Relaxed surfaces of Ga26Ti8NbO5AlBa (Amm2)

Miller indices refer to the conventional cell with roughly a = 3.8 Å, b = 3.8 Å, c = 89.3 Å. A slab's termination, or an adsorbate's site, needn't be the most stable one. Unless it was free, the lattice is the bulk crystal's, which may come from another functional.

A (001) slab (1 Al, 1 Ba, 26 Ga, 1 Nb, 5 O and 8 Ti atoms), relaxed in r2SCAN with the first 33 atoms held:
42
Lattice="3.7811 0 0 0 3.7807 0 0 0 57.3741" pbc="T T F"
Ga 1.891 0 12.258
Ga 0 1.89 12.262
Ga 0 0 14.447
Ti 1.891 1.89 14.444
Ga 1.891 0 16.622
Ga 0 1.89 16.622
Ti 0 0 18.8
Ga 1.891 1.89 18.8
Ga 1.891 0 20.979
Ga 0 1.89 20.978
Ga 0 0 23.149
Ti 1.891 1.89 23.159
Ga 1.891 0 25.331
Ga 0 1.89 25.331
Ti 0 0 27.519
Ga 1.891 1.89 27.487
Ga 1.891 0 29.678
Ga 0 1.89 29.679
Ga 0 0 31.803
Ti 1.891 1.89 31.883
Ga 1.891 0 34.027
Ga 0 1.89 34.029
Ga 1.891 1.89 36.085
Ti 0 0 36.257
Ga 1.891 0 38.303
Ga 0 1.89 38.299
Ga 0 0 40.338
Nb 1.891 1.89 40.745
Ga 1.891 0 42.626
Ga 0 1.89 42.682
O 1.891 0 44.471
O 0 1.89 44.6
Al 1.891 1.89 44.944
Ga 1.891 0 7.953
Ga 0 1.89 7.953
Ti 0 0 10.102
Ga 1.891 1.89 10.094
O 1.891 1.89 46.74
Ti 0 1.89 47.174
O 0 0 47.264
O 0 1.89 49.05
Ba 1.891 0 49.193

A (001) slab (1 Al, 1 Ba, 26 Ga, 1 Nb, 5 O and 8 Ti atoms), relaxed in RPBE with the first 33 atoms held:
42
Lattice="3.7811 0 0 0 3.7807 0 0 0 57.5136" pbc="T T F"
Ga 1.891 0 12.266
Ga 0 1.89 12.272
Ga 0 0 14.457
Ti 1.891 1.89 14.456
Ga 1.891 0 16.64
Ga 0 1.89 16.634
Ti 0 0 18.818
Ga 1.891 1.89 18.818
Ga 1.891 0 20.997
Ga 0 1.89 21.004
Ga 0 0 23.173
Ti 1.891 1.89 23.184
Ga 1.891 0 25.362
Ga 0 1.89 25.355
Ga 1.891 1.89 27.521
Ti 0 0 27.551
Ga 1.891 0 29.712
Ga 0 1.89 29.718
Ga 0 0 31.853
Ti 1.891 1.89 31.92
Ga 1.891 0 34.07
Ga 0 1.89 34.068
Ga 1.891 1.89 36.155
Ti 0 0 36.301
Ga 1.891 0 38.37
Ga 0 1.89 38.366
Ga 0 0 40.437
Nb 1.891 1.89 40.786
Ga 1.891 0 42.697
Ga 0 1.89 42.751
O 1.891 0 44.567
O 0 1.89 44.691
Al 1.891 1.89 45.04
Ga 1.891 0 7.752
Ga 0 1.89 7.751
Ga 1.891 1.89 9.962
Ti 0 0 10.05
O 1.891 1.89 46.882
Ti 0 1.89 47.451
O 0 0 47.591
O 0 1.89 49.382
Ba 1.891 0 49.603

A (001) slab with H added as an adsorbate (2 Al, 2 Ba, 52 Ga, 1 H, 2 Nb, 10 O and 16 Ti atoms), relaxed in RPBE with the first 74 atoms held:
85
Lattice="3.7811 3.7807 0 -3.7811 3.7807 0 0 0 57.5136" pbc="T T F"
Ga 0 1.89 6.501
Ga -1.891 3.781 6.502
Ga 1.891 3.781 6.502
Ga 0 5.671 6.501
Ga -1.891 1.89 8.712
Ga 1.891 1.89 8.712
Ti 0 0 8.8
Ti 0 3.781 8.8
Ga 0 1.89 11.022
Ga -1.891 3.781 11.016
Ga 1.891 3.781 11.016
Ga 0 5.671 11.022
Ga 0 0 13.207
Ti -1.891 1.89 13.206
Ti 1.891 1.89 13.206
Ga 0 3.781 13.207
Ga 0 1.89 15.384
Ga -1.891 3.781 15.39
Ga 1.891 3.781 15.39
Ga 0 5.671 15.384
Ti 0 0 17.568
Ga -1.891 1.89 17.568
Ga 1.891 1.89 17.568
Ti 0 3.781 17.568
Ga -1.891 3.781 19.747
Ga 1.891 3.781 19.747
Ga 0 1.89 19.754
Ga 0 5.671 19.754
Ga 0 0 21.923
Ti -1.891 1.89 21.934
Ti 1.891 1.89 21.934
Ga 0 3.781 21.923
Ga 0 1.89 24.105
Ga -1.891 3.781 24.112
Ga 1.891 3.781 24.112
Ga 0 5.671 24.105
Ti 0 0 26.301
Ga -1.891 1.89 26.271
Ga 1.891 1.89 26.271
Ti 0 3.781 26.301
Ga 0 1.89 28.468
Ga -1.891 3.781 28.462
Ga 1.891 3.781 28.462
Ga 0 5.671 28.468
Ga 0 0 30.603
Ga 0 3.781 30.603
Ti -1.891 1.89 30.67
Ti 1.891 1.89 30.67
Ga 0 1.89 32.818
Ga -1.891 3.781 32.82
Ga 1.891 3.781 32.82
Ga 0 5.671 32.818
Ga -1.891 1.89 34.905
Ga 1.891 1.89 34.905
Ti 0 0 35.051
Ti 0 3.781 35.051
Ga 0 1.89 37.116
Ga -1.891 3.781 37.12
Ga 1.891 3.781 37.12
Ga 0 5.671 37.116
Ga 0 0 39.187
Ga 0 3.781 39.187
Nb -1.891 1.89 39.536
Nb 1.891 1.89 39.536
Ga -1.891 3.781 41.447
Ga 1.891 3.781 41.447
Ga 0 1.89 41.501
Ga 0 5.671 41.501
O -1.891 3.781 43.317
O 1.891 3.781 43.317
O 0 1.89 43.441
O 0 5.671 43.441
Al -1.891 1.89 43.79
Al 1.891 1.89 43.79
O 1.861 1.88 45.632
O 1.881 5.665 45.611
Ti 0.051 1.858 46.294
Ti 0.092 5.642 46.297
O -0.103 3.777 46.377
O 3.672 3.766 46.362
O 0.101 1.87 48.161
O 0.232 5.666 48.155
Ba 2.037 3.701 48.667
Ba -1.736 3.821 48.672
H -1.69 5.655 50.461

A (001) slab with H added as an adsorbate (2 Al, 2 Ba, 52 Ga, 1 H, 2 Nb, 10 O and 16 Ti atoms), relaxed in RPBE with the first 76 atoms held:
85
Lattice="3.7811 3.7807 0 -3.7811 3.7807 0 0 0 57.5136" pbc="T T F"
Ba -1.891 3.781 6.661
Ba 1.891 3.781 6.661
O 0 1.89 6.882
O 0 5.671 6.882
O 0 0 8.672
O 0 3.781 8.672
Ti 0 1.89 8.812
Ti 0 5.671 8.812
O -1.891 1.89 9.382
O 1.891 1.89 9.382
Al -1.891 1.89 11.224
Al 1.891 1.89 11.224
O 0 1.89 11.572
O 0 5.671 11.572
O -1.891 3.781 11.696
O 1.891 3.781 11.696
Ga 0 1.89 13.512
Ga 0 5.671 13.512
Ga -1.891 3.781 13.567
Ga 1.891 3.781 13.567
Nb -1.891 1.89 15.477
Nb 1.891 1.89 15.477
Ga 0 0 15.826
Ga 0 3.781 15.826
Ga 0 1.89 17.898
Ga -1.891 3.781 17.893
Ga 1.891 3.781 17.893
Ga 0 5.671 17.898
Ti 0 0 19.963
Ti 0 3.781 19.963
Ga -1.891 1.89 20.109
Ga 1.891 1.89 20.109
Ga 0 1.89 22.195
Ga -1.891 3.781 22.193
Ga 1.891 3.781 22.193
Ga 0 5.671 22.195
Ti -1.891 1.89 24.344
Ti 1.891 1.89 24.344
Ga 0 0 24.41
Ga 0 3.781 24.41
Ga 0 1.89 26.545
Ga 0 5.671 26.545
Ga -1.891 3.781 26.552
Ga 1.891 3.781 26.552
Ti 0 0 28.712
Ga -1.891 1.89 28.742
Ga 1.891 1.89 28.742
Ti 0 3.781 28.712
Ga 0 1.89 30.909
Ga -1.891 3.781 30.901
Ga 1.891 3.781 30.901
Ga 0 5.671 30.909
Ga 0 0 33.09
Ti -1.891 1.89 33.08
Ti 1.891 1.89 33.08
Ga 0 3.781 33.09
Ga 0 1.89 35.26
Ga -1.891 3.781 35.267
Ga 1.891 3.781 35.267
Ga 0 5.671 35.26
Ti 0 0 37.445
Ga -1.891 1.89 37.445
Ga 1.891 1.89 37.445
Ti 0 3.781 37.445
Ga 0 1.89 39.63
Ga -1.891 3.781 39.624
Ga 1.891 3.781 39.624
Ga 0 5.671 39.63
Ga 0 0 41.806
Ti -1.891 1.89 41.807
Ti 1.891 1.89 41.807
Ga 0 3.781 41.806
Ga 0 1.89 43.991
Ga -1.891 3.781 43.998
Ga 1.891 3.781 43.998
Ga 0 5.671 43.991
Ti -3.661 3.781 46.236
Ti -0.12 3.781 46.236
Ga 1.89 2.011 46.31
Ga 1.89 5.55 46.31
Ga 0 1.89 48.332
Ga 0 5.672 48.332
Ga -1.89 3.781 48.591
Ga 1.89 3.781 48.83
H -1.892 3.781 50.173

A (001) slab with OH added as an adsorbate (2 Al, 2 Ba, 52 Ga, 1 H, 2 Nb, 11 O and 16 Ti atoms), relaxed in RPBE with the first 74 atoms held:
86
Lattice="3.7811 3.7807 0 -3.7811 3.7807 0 0 0 57.5136" pbc="T T F"
Ga 0 1.89 6.501
Ga -1.891 3.781 6.502
Ga 1.891 3.781 6.502
Ga 0 5.671 6.501
Ga -1.891 1.89 8.712
Ga 1.891 1.89 8.712
Ti 0 0 8.8
Ti 0 3.781 8.8
Ga 0 1.89 11.022
Ga -1.891 3.781 11.016
Ga 1.891 3.781 11.016
Ga 0 5.671 11.022
Ga 0 0 13.207
Ti -1.891 1.89 13.206
Ti 1.891 1.89 13.206
Ga 0 3.781 13.207
Ga 0 1.89 15.384
Ga -1.891 3.781 15.39
Ga 1.891 3.781 15.39
Ga 0 5.671 15.384
Ti 0 0 17.568
Ga -1.891 1.89 17.568
Ga 1.891 1.89 17.568
Ti 0 3.781 17.568
Ga -1.891 3.781 19.747
Ga 1.891 3.781 19.747
Ga 0 1.89 19.754
Ga 0 5.671 19.754
Ga 0 0 21.923
Ti -1.891 1.89 21.934
Ti 1.891 1.89 21.934
Ga 0 3.781 21.923
Ga 0 1.89 24.105
Ga -1.891 3.781 24.112
Ga 1.891 3.781 24.112
Ga 0 5.671 24.105
Ti 0 0 26.301
Ga -1.891 1.89 26.271
Ga 1.891 1.89 26.271
Ti 0 3.781 26.301
Ga 0 1.89 28.468
Ga -1.891 3.781 28.462
Ga 1.891 3.781 28.462
Ga 0 5.671 28.468
Ga 0 0 30.603
Ga 0 3.781 30.603
Ti -1.891 1.89 30.67
Ti 1.891 1.89 30.67
Ga 0 1.89 32.818
Ga -1.891 3.781 32.82
Ga 1.891 3.781 32.82
Ga 0 5.671 32.818
Ga -1.891 1.89 34.905
Ga 1.891 1.89 34.905
Ti 0 0 35.051
Ti 0 3.781 35.051
Ga 0 1.89 37.116
Ga -1.891 3.781 37.12
Ga 1.891 3.781 37.12
Ga 0 5.671 37.116
Ga 0 0 39.187
Ga 0 3.781 39.187
Nb -1.891 1.89 39.536
Nb 1.891 1.89 39.536
Ga -1.891 3.781 41.447
Ga 1.891 3.781 41.447
Ga 0 1.89 41.501
Ga 0 5.671 41.501
O -1.891 3.781 43.317
O 1.891 3.781 43.317
O 0 1.89 43.441
O 0 5.671 43.441
Al -1.891 1.89 43.79
Al 1.891 1.89 43.79
O -1.898 1.914 45.624
O 1.88 1.88 45.624
O 3.712 3.792 46.109
Ti 0.027 1.88 46.272
Ti 0.027 5.741 46.267
O -0.021 3.788 46.519
O 0.062 1.719 48.123
O 0.061 5.869 48.121
Ba 1.819 3.801 48.62
Ba -1.706 3.801 48.683
O 0.088 3.807 50.577
H 0.096 3.815 51.544

A (001) slab with OH added as an adsorbate (2 Al, 2 Ba, 52 Ga, 1 H, 2 Nb, 11 O and 16 Ti atoms), relaxed in RPBE with the first 74 atoms held:
86
Lattice="3.7811 3.7807 0 -3.7811 3.7807 0 0 0 57.5136" pbc="T T F"
Ga 0 1.89 6.501
Ga -1.891 3.781 6.502
Ga 1.891 3.781 6.502
Ga 0 5.671 6.501
Ga -1.891 1.89 8.712
Ga 1.891 1.89 8.712
Ti 0 0 8.8
Ti 0 3.781 8.8
Ga 0 1.89 11.022
Ga -1.891 3.781 11.016
Ga 1.891 3.781 11.016
Ga 0 5.671 11.022
Ga 0 0 13.207
Ti -1.891 1.89 13.206
Ti 1.891 1.89 13.206
Ga 0 3.781 13.207
Ga 0 1.89 15.384
Ga -1.891 3.781 15.39
Ga 1.891 3.781 15.39
Ga 0 5.671 15.384
Ti 0 0 17.568
Ga -1.891 1.89 17.568
Ga 1.891 1.89 17.568
Ti 0 3.781 17.568
Ga -1.891 3.781 19.747
Ga 1.891 3.781 19.747
Ga 0 1.89 19.754
Ga 0 5.671 19.754
Ga 0 0 21.923
Ti -1.891 1.89 21.934
Ti 1.891 1.89 21.934
Ga 0 3.781 21.923
Ga 0 1.89 24.105
Ga -1.891 3.781 24.112
Ga 1.891 3.781 24.112
Ga 0 5.671 24.105
Ti 0 0 26.301
Ga -1.891 1.89 26.271
Ga 1.891 1.89 26.271
Ti 0 3.781 26.301
Ga 0 1.89 28.468
Ga -1.891 3.781 28.462
Ga 1.891 3.781 28.462
Ga 0 5.671 28.468
Ga 0 0 30.603
Ga 0 3.781 30.603
Ti -1.891 1.89 30.67
Ti 1.891 1.89 30.67
Ga 0 1.89 32.818
Ga -1.891 3.781 32.82
Ga 1.891 3.781 32.82
Ga 0 5.671 32.818
Ga -1.891 1.89 34.905
Ga 1.891 1.89 34.905
Ti 0 0 35.051
Ti 0 3.781 35.051
Ga 0 1.89 37.116
Ga -1.891 3.781 37.12
Ga 1.891 3.781 37.12
Ga 0 5.671 37.116
Ga 0 0 39.187
Ga 0 3.781 39.187
Nb -1.891 1.89 39.536
Nb 1.891 1.89 39.536
Ga -1.891 3.781 41.447
Ga 1.891 3.781 41.447
Ga 0 1.89 41.501
Ga 0 5.671 41.501
O -1.891 3.781 43.317
O 1.891 3.781 43.317
O 0 1.89 43.441
O 0 5.671 43.441
Al -1.891 1.89 43.79
Al 1.891 1.89 43.79
O -1.884 5.671 45.62
O 1.884 5.671 45.62
Ti 0 1.89 46.237
Ti 0 5.671 46.323
O 0 3.809 46.37
O 0 7.533 46.37
O 0 1.89 48.042
O 0 5.671 48.274
Ba -1.891 3.781 48.758
Ba 1.891 3.781 48.758
O 0 1.89 50.573
H 0 1.89 51.547

A (001) slab with OH added as an adsorbate (2 Al, 2 Ba, 52 Ga, 1 H, 2 Nb, 11 O and 16 Ti atoms), relaxed in RPBE with the first 74 atoms held:
86
Lattice="3.7811 3.7807 0 -3.7811 3.7807 0 0 0 57.5136" pbc="T T F"
Ga 0 1.89 6.501
Ga -1.891 3.781 6.502
Ga 1.891 3.781 6.502
Ga 0 5.671 6.501
Ga -1.891 1.89 8.712
Ga 1.891 1.89 8.712
Ti 0 0 8.8
Ti 0 3.781 8.8
Ga 0 1.89 11.022
Ga -1.891 3.781 11.016
Ga 1.891 3.781 11.016
Ga 0 5.671 11.022
Ga 0 0 13.207
Ti -1.891 1.89 13.206
Ti 1.891 1.89 13.206
Ga 0 3.781 13.207
Ga 0 1.89 15.384
Ga -1.891 3.781 15.39
Ga 1.891 3.781 15.39
Ga 0 5.671 15.384
Ti 0 0 17.568
Ga -1.891 1.89 17.568
Ga 1.891 1.89 17.568
Ti 0 3.781 17.568
Ga -1.891 3.781 19.747
Ga 1.891 3.781 19.747
Ga 0 1.89 19.754
Ga 0 5.671 19.754
Ga 0 0 21.923
Ti -1.891 1.89 21.934
Ti 1.891 1.89 21.934
Ga 0 3.781 21.923
Ga 0 1.89 24.105
Ga -1.891 3.781 24.112
Ga 1.891 3.781 24.112
Ga 0 5.671 24.105
Ti 0 0 26.301
Ga -1.891 1.89 26.271
Ga 1.891 1.89 26.271
Ti 0 3.781 26.301
Ga 0 1.89 28.468
Ga -1.891 3.781 28.462
Ga 1.891 3.781 28.462
Ga 0 5.671 28.468
Ga 0 0 30.603
Ga 0 3.781 30.603
Ti -1.891 1.89 30.67
Ti 1.891 1.89 30.67
Ga 0 1.89 32.818
Ga -1.891 3.781 32.82
Ga 1.891 3.781 32.82
Ga 0 5.671 32.818
Ga -1.891 1.89 34.905
Ga 1.891 1.89 34.905
Ti 0 0 35.051
Ti 0 3.781 35.051
Ga 0 1.89 37.116
Ga -1.891 3.781 37.12
Ga 1.891 3.781 37.12
Ga 0 5.671 37.116
Ga 0 0 39.187
Ga 0 3.781 39.187
Nb -1.891 1.89 39.536
Nb 1.891 1.89 39.536
Ga -1.891 3.781 41.447
Ga 1.891 3.781 41.447
Ga 0 1.89 41.501
Ga 0 5.671 41.501
O -1.891 3.781 43.317
O 1.891 3.781 43.317
O 0 1.89 43.441
O 0 5.671 43.441
Al -1.891 1.89 43.79
Al 1.891 1.89 43.79
O -1.891 1.99 45.62
O -1.891 5.571 45.62
Ti 0 1.89 46.265
O 0.147 3.781 46.316
O 3.634 3.781 46.316
Ti 0 5.671 46.265
O 0 1.89 48.127
O 0 5.671 48.127
Ba -1.891 3.781 48.647
Ba 1.891 3.781 48.574
O -1.891 3.781 50.963
H -1.891 3.781 51.93

A (001) slab (2 Al, 2 Ba, 52 Ga, 2 Nb, 10 O and 16 Ti atoms), relaxed in RPBE with the first 74 atoms held:
84
Lattice="3.7811 3.7807 0 -3.7811 3.7807 0 0 0 57.5136" pbc="T T F"
Ga 0 1.89 6.501
Ga -1.891 3.781 6.502
Ga 1.891 3.781 6.502
Ga 0 5.671 6.501
Ga -1.891 1.89 8.712
Ga 1.891 1.89 8.712
Ti 0 0 8.8
Ti 0 3.781 8.8
Ga 0 1.89 11.022
Ga -1.891 3.781 11.016
Ga 1.891 3.781 11.016
Ga 0 5.671 11.022
Ga 0 0 13.207
Ti -1.891 1.89 13.206
Ti 1.891 1.89 13.206
Ga 0 3.781 13.207
Ga 0 1.89 15.384
Ga -1.891 3.781 15.39
Ga 1.891 3.781 15.39
Ga 0 5.671 15.384
Ti 0 0 17.568
Ga -1.891 1.89 17.568
Ga 1.891 1.89 17.568
Ti 0 3.781 17.568
Ga -1.891 3.781 19.747
Ga 1.891 3.781 19.747
Ga 0 1.89 19.754
Ga 0 5.671 19.754
Ga 0 0 21.923
Ti -1.891 1.89 21.934
Ti 1.891 1.89 21.934
Ga 0 3.781 21.923
Ga 0 1.89 24.105
Ga -1.891 3.781 24.112
Ga 1.891 3.781 24.112
Ga 0 5.671 24.105
Ti 0 0 26.301
Ga -1.891 1.89 26.271
Ga 1.891 1.89 26.271
Ti 0 3.781 26.301
Ga 0 1.89 28.468
Ga -1.891 3.781 28.462
Ga 1.891 3.781 28.462
Ga 0 5.671 28.468
Ga 0 0 30.603
Ga 0 3.781 30.603
Ti -1.891 1.89 30.67
Ti 1.891 1.89 30.67
Ga 0 1.89 32.818
Ga -1.891 3.781 32.82
Ga 1.891 3.781 32.82
Ga 0 5.671 32.818
Ga -1.891 1.89 34.905
Ga 1.891 1.89 34.905
Ti 0 0 35.051
Ti 0 3.781 35.051
Ga 0 1.89 37.116
Ga -1.891 3.781 37.12
Ga 1.891 3.781 37.12
Ga 0 5.671 37.116
Ga 0 0 39.187
Ga 0 3.781 39.187
Nb -1.891 1.89 39.536
Nb 1.891 1.89 39.536
Ga -1.891 3.781 41.447
Ga 1.891 3.781 41.447
Ga 0 1.89 41.501
Ga 0 5.671 41.501
O -1.891 3.781 43.317
O 1.891 3.781 43.317
O 0 1.89 43.441
O 0 5.671 43.441
Al -1.891 1.89 43.79
Al 1.891 1.89 43.79
O -1.89 1.895 45.631
O 1.891 1.892 45.631
Ti 0.001 1.894 46.193
Ti 0 5.675 46.193
O -0.002 0.003 46.327
O 0.002 3.784 46.329
O 0.001 1.893 48.122
O 0 5.675 48.122
Ba -1.89 3.784 48.341
Ba 1.891 3.784 48.343
